Relaxed point defects in Au5Cs6K2Br3 (P4/mmm)

Each is one defect in a periodic cell, named by the atoms that it adds and removes. Nearby atoms may have rearranged, and its site needn't be the most stable one. Unless it was free, the lattice is the bulk crystal's, which may come from another functional.

Ca in place of one K atom (Au40Br24CaCs48K15, charge +1), relaxed in r2SCAN+rVV10:
128
Lattice="8.3491 8.3491 0 -8.3491 8.3491 0 0 0 32.5535" pbc="T T T"
Au -2.103 6.247 0.011
Au 2.099 6.247 0.01
Au -2.101 10.449 0.012
Au 2.099 10.45 0.01
Cs -8.348 8.348 1.859
Cs -0.001 4.16 2.086
Cs 4.173 4.173 2.087
Cs -4.191 8.348 2.083
Cs -0.002 8.347 2.085
Cs 4.191 8.347 2.084
Cs 0 12.54 2.086
Cs 4.174 12.522 2.086
Au -1.84 1.847 4.419
Au 1.839 1.847 4.423
Au 2.102 6.249 4.393
Au -2.104 6.251 4.391
Au -2.102 10.447 4.387
Au 2.1 10.446 4.39
Au -1.842 14.852 4.423
Au 1.844 14.852 4.425
K -4.179 4.179 5.942
K -0.003 4.194 5.943
K 4.173 4.172 5.944
K 0 8.349 5.948
K -4.161 8.352 5.942
K 4.165 8.351 5.943
Ca 8.346 8.35 5.934
K -0.002 12.502 5.939
Au -1.84 1.849 7.447
Au 1.841 1.85 7.439
Au -1.844 14.843 7.437
Au 1.842 14.85 7.435
Au -2.105 6.247 7.49
Au 2.105 6.248 7.489
Au -2.102 10.451 7.489
Au 2.104 10.45 7.489
Cs 0.002 4.16 9.838
Cs -4.188 8.347 9.836
Cs 0 8.347 9.838
Cs 4.191 8.346 9.838
Cs 0.002 12.538 9.835
Cs -4.172 4.172 9.865
Cs -4.174 12.523 9.866
Cs -8.347 8.345 10.032
Br -2.091 6.255 11.946
Br 2.092 6.255 11.946
Br -2.091 10.441 11.946
Br 2.092 10.441 11.946
Br -2.113 2.113 11.967
Br 2.114 2.114 11.967
Br -2.114 14.581 11.967
Br 2.116 14.58 11.967
Cs 0 8.349 14.145
Cs -4.174 4.174 14.17
Cs 0.001 4.18 14.153
Cs -8.348 8.348 14.162
Cs -4.166 8.348 14.153
Cs 4.168 8.348 14.154
Cs -4.174 12.522 14.171
Cs 0.001 12.516 14.153
Br -2.086 2.086 16.269
Br 2.086 2.086 16.268
Br -6.262 6.262 16.268
Br -2.086 6.263 16.269
Br 2.086 6.264 16.27
Br 6.263 6.263 16.268
Br -2.086 10.434 16.269
Br 2.086 10.434 16.269
Cs -4.175 4.175 18.447
Cs 0 4.174 18.447
Cs 4.175 4.174 18.447
Cs -4.175 8.349 18.446
Cs 0 8.349 18.448
Cs 4.175 8.349 18.447
Cs 0 12.524 18.446
Cs 0 0 18.451
Br -2.088 2.087 20.595
Br 2.087 2.088 20.595
Br -6.262 6.262 20.595
Br -2.088 6.262 20.595
Br 2.087 6.262 20.595
Br 6.262 6.262 20.595
Br -2.087 10.437 20.595
Br 2.087 10.437 20.594
Cs 0 0 22.73
Cs -4.175 4.175 22.73
Cs 0 4.175 22.731
Cs 4.174 4.174 22.73
Cs -4.175 8.349 22.731
Cs -0.001 8.349 22.73
Cs 4.174 8.349 22.731
Cs 0 12.524 22.731
Au -2.089 2.089 25.069
Au 2.088 2.089 25.07
Au -6.261 6.26 25.069
Au -2.089 6.26 25.067
Au 2.088 6.261 25.066
Au 6.26 6.26 25.068
Au -2.089 10.438 25.066
Au 2.088 10.438 25.066
K -0.001 -0.001 26.581
K -4.175 4.174 26.59
K 0 4.174 26.589
K 4.174 4.174 26.59
K -4.175 8.349 26.589
K -0.001 8.349 26.585
K 4.174 8.349 26.588
K 0 12.524 26.589
Au -2.083 2.081 28.16
Au 2.082 2.081 28.16
Au -6.267 6.266 28.159
Au -2.085 6.264 28.158
Au 2.084 6.265 28.156
Au 6.266 6.266 28.159
Au -2.085 10.433 28.157
Au 2.084 10.433 28.156
Cs -0.001 4.184 30.394
Cs 4.174 4.174 30.372
Cs -4.165 8.348 30.395
Cs -0.001 8.349 30.411
Cs 4.164 8.348 30.396
Cs 8.347 8.347 30.386
Cs -0.001 12.513 30.394
Cs 4.174 12.522 30.371
Au -2.132 2.133 32.53
Au 2.129 2.134 32.528
Au -2.131 14.564 32.531
Au 2.131 14.562 32.529

Ca in place of one K atom (Au40Br24CaCs48K15, charge -1), relaxed in r2SCAN+rVV10:
128
Lattice="8.3491 8.3491 0 -8.3491 8.3491 0 0 0 32.5535" pbc="T T T"
Au 2.114 6.248 0.004
Au -2.119 6.278 0
Au -2.123 10.417 -0.001
Au 2.119 10.438 0.002
Cs 0.012 0.022 1.906
Cs -4.174 4.18 2.138
Cs -0.011 4.187 2.107
Cs -4.244 8.345 2.137
Cs 4.23 8.344 2.14
Cs 0.012 8.351 2.109
Cs -4.167 12.518 2.138
Cs -0.011 12.504 2.099
Au -1.84 1.941 4.435
Au 1.875 2.01 4.442
Au -2.119 6.331 4.4
Au 2.128 6.278 4.405
Au -2.143 10.356 4.403
Au 2.147 10.403 4.401
Au 1.756 14.75 4.435
Au -1.713 14.815 4.431
Ca 0.046 0.084 5.906
K -4.177 4.199 5.924
K -0.021 4.284 5.924
K -4.276 8.326 5.926
K 4.266 8.324 5.922
K 0.024 8.352 5.93
K -0.016 12.391 5.919
K -4.089 12.586 5.926
Au -1.834 1.933 7.422
Au 1.873 2.005 7.417
Au -1.696 14.827 7.426
Au 1.734 14.765 7.43
Au -2.124 6.32 7.476
Au 2.134 6.279 7.472
Au -2.142 10.371 7.471
Au 2.149 10.409 7.466
Cs -4.173 4.179 9.786
Cs -0.001 4.191 9.791
Cs -4.225 8.348 9.772
Cs 4.235 8.347 9.767
Cs 0.013 8.355 9.799
Cs -4.168 12.523 9.789
Cs -0.002 12.508 9.799
Cs -8.325 8.363 9.981
Br -2.101 2.115 11.988
Br 2.111 2.118 11.995
Br -6.242 6.242 11.988
Br -2.093 6.27 11.96
Br 2.1 6.268 11.961
Br -2.093 10.432 11.962
Br 2.101 10.434 11.961
Br -2.096 14.595 11.983
Cs 0.002 0.002 14.12
Cs -4.172 4.176 14.13
Cs 0.002 4.187 14.112
Cs 4.18 4.179 14.132
Cs -4.167 8.35 14.115
Cs 0.002 8.349 14.102
Cs 4.172 8.35 14.112
Cs 0.002 12.515 14.11
Br -2.085 2.086 16.283
Br 2.087 2.088 16.283
Br -6.263 6.262 16.284
Br -2.085 6.264 16.282
Br 2.088 6.265 16.281
Br -2.084 10.434 16.282
Br 2.087 10.434 16.281
Br -2.083 14.613 16.284
Cs 0.001 0 18.443
Cs -4.174 4.175 18.438
Cs 0.001 4.175 18.437
Cs 4.175 4.174 18.438
Cs -4.174 8.349 18.438
Cs 0.001 8.349 18.438
Cs 4.176 8.349 18.438
Cs 0.001 12.523 18.438
Br -2.087 2.088 20.586
Br 2.088 2.089 20.586
Br -2.086 6.26 20.584
Br 2.087 6.26 20.585
Br -2.087 10.437 20.585
Br 2.088 10.437 20.585
Br -2.087 14.609 20.586
Br 2.088 14.608 20.585
Cs -8.348 8.349 22.75
Cs -4.175 8.349 22.75
Cs -4.174 4.174 22.753
Cs 0 4.175 22.754
Cs 4.175 4.174 22.754
Cs 0.002 8.349 22.751
Cs 4.174 8.349 22.75
Cs 0 12.523 22.755
Au 2.089 2.089 25.056
Au -6.258 6.261 25.056
Au -2.087 6.271 25.056
Au 2.091 6.261 25.058
Au 6.261 6.269 25.056
Au -2.086 10.427 25.056
Au 2.09 10.435 25.058
Au 6.261 10.429 25.055
K -4.169 4.175 26.607
K -0.004 4.175 26.605
K -8.344 8.35 26.604
K -4.179 8.35 26.612
K 0.006 8.348 26.615
K 4.174 8.349 26.615
K -4.168 12.523 26.608
K -0.003 12.523 26.605
Au -2.082 2.085 28.142
Au 2.082 2.1 28.142
Au -2.082 6.268 28.141
Au 2.084 6.253 28.141
Au -2.079 10.43 28.142
Au 2.083 10.444 28.142
Au -2.079 14.611 28.142
Au 2.08 14.6 28.141
Cs 0.001 0 30.41
Cs -4.174 4.176 30.402
Cs -0.01 4.193 30.431
Cs -4.176 8.348 30.411
Cs 0.005 8.347 30.444
Cs 4.16 8.345 30.416
Cs -4.165 12.526 30.4
Cs -0.007 12.504 30.434
Au 2.126 2.136 32.505
Au 6.232 6.237 32.521
Au 6.216 10.469 32.511
Au 2.119 14.57 32.512

Ca in place of one K atom (Au40Br24CaCs48K15, atomic moments summing to 0.3 μB), relaxed in r2SCAN+rVV10:
128
Lattice="8.3491 8.3491 0 -8.3491 8.3491 0 0 0 32.5535" pbc="T T T"
Au -2.114 6.258 -0.002
Au 2.114 6.254 -0.001
Au -2.11 10.444 0.003
Au 2.114 10.447 0.004
Cs 0.004 0.006 1.885
Cs -4.176 4.175 2.133
Cs -0.005 4.182 2.102
Cs 4.177 4.178 2.134
Cs -4.219 8.349 2.124
Cs 0.002 8.349 2.099
Cs 4.22 8.349 2.125
Cs -0.001 12.525 2.103
Au -1.805 1.908 4.428
Au 1.815 1.929 4.427
Au -2.114 6.292 4.392
Au 2.113 6.282 4.395
Au -2.12 10.401 4.391
Au 2.122 10.411 4.393
Au -1.779 14.812 4.434
Au 1.791 14.79 4.431
Ca 0.017 0.034 5.939
K -4.176 4.182 5.936
K -0.007 4.249 5.939
K -4.229 8.34 5.929
K 0.005 8.35 5.94
K 4.226 8.338 5.928
K -0.007 12.435 5.93
K -4.149 12.545 5.934
Au -1.845 1.91 7.431
Au 1.854 1.93 7.434
Au -1.778 14.808 7.431
Au 1.795 14.782 7.43
Au -2.118 6.288 7.477
Au 2.122 6.277 7.477
Au -2.127 10.407 7.477
Au 2.128 10.417 7.475
Cs -4.173 4.176 9.813
Cs 0.002 4.179 9.811
Cs -4.207 8.347 9.801
Cs 4.214 8.347 9.8
Cs 0.005 8.352 9.818
Cs -4.169 12.526 9.812
Cs 0.001 12.521 9.814
Cs 0.012 0.012 10.005
Br -2.088 6.266 11.946
Br 2.093 6.267 11.947
Br -2.087 10.433 11.947
Br 2.094 10.434 11.947
Br -2.106 2.114 11.979
Br 2.114 2.115 11.979
Br -6.238 6.239 11.979
Br -2.102 14.59 11.978
Cs 0.003 0.001 14.144
Cs 0.002 4.184 14.134
Cs -4.166 8.35 14.133
Cs 0.002 8.349 14.122
Cs 4.171 8.349 14.133
Cs 0.002 12.515 14.133
Cs -4.172 4.175 14.153
Cs -4.171 12.525 14.154
Br -2.084 2.087 16.284
Br 2.087 2.088 16.284
Br -6.262 6.263 16.284
Br -2.084 6.264 16.283
Br 2.087 6.263 16.283
Br -2.085 10.435 16.283
Br 2.087 10.434 16.283
Br -2.085 14.612 16.283
Cs 0.001 0 18.439
Cs -4.174 4.175 18.435
Cs 0.001 4.175 18.434
Cs 4.175 4.174 18.435
Cs -4.174 8.349 18.434
Cs 0 8.349 18.435
Cs 4.175 8.349 18.435
Cs 0.001 12.523 18.434
Br -2.087 2.087 20.604
Br 2.088 2.087 20.604
Br -6.262 6.261 20.604
Br -2.087 6.261 20.603
Br 2.088 6.261 20.603
Br 6.262 6.261 20.603
Br -2.087 10.436 20.603
Br 2.088 10.436 20.603
Cs 0 0 22.737
Cs -4.174 4.174 22.737
Cs 0 4.175 22.739
Cs 4.175 4.174 22.737
Cs -4.174 8.349 22.738
Cs 0 8.349 22.737
Cs 4.174 8.349 22.737
Cs 0 12.523 22.739
Au -6.259 6.259 25.059
Au -2.091 6.262 25.059
Au 2.09 6.261 25.059
Au 6.259 6.26 25.058
Au -6.258 10.438 25.059
Au -2.091 10.435 25.058
Au 2.091 10.435 25.058
Au 6.257 10.438 25.059
K 0 0 26.587
K -4.175 4.174 26.6
K -0.001 4.174 26.596
K 4.175 4.174 26.6
K -4.177 8.349 26.601
K 0 8.349 26.594
K 4.176 8.348 26.601
K 0 12.522 26.596
Au -2.081 2.084 28.147
Au 2.079 2.086 28.147
Au -2.08 6.267 28.146
Au 2.079 6.265 28.146
Au -2.08 10.431 28.145
Au 2.08 10.431 28.145
Au -2.078 14.612 28.148
Au 2.078 14.613 28.147
Cs 0 0.001 30.408
Cs -4.175 4.174 30.387
Cs -0.002 4.189 30.42
Cs 4.175 4.174 30.389
Cs -0.001 8.349 30.438
Cs 4.163 8.349 30.41
Cs -4.165 8.353 30.411
Cs -0.001 12.51 30.42
Au 2.134 2.137 32.516
Au -6.217 6.22 32.508
Au 6.215 6.221 32.511
Au 6.215 10.479 32.51
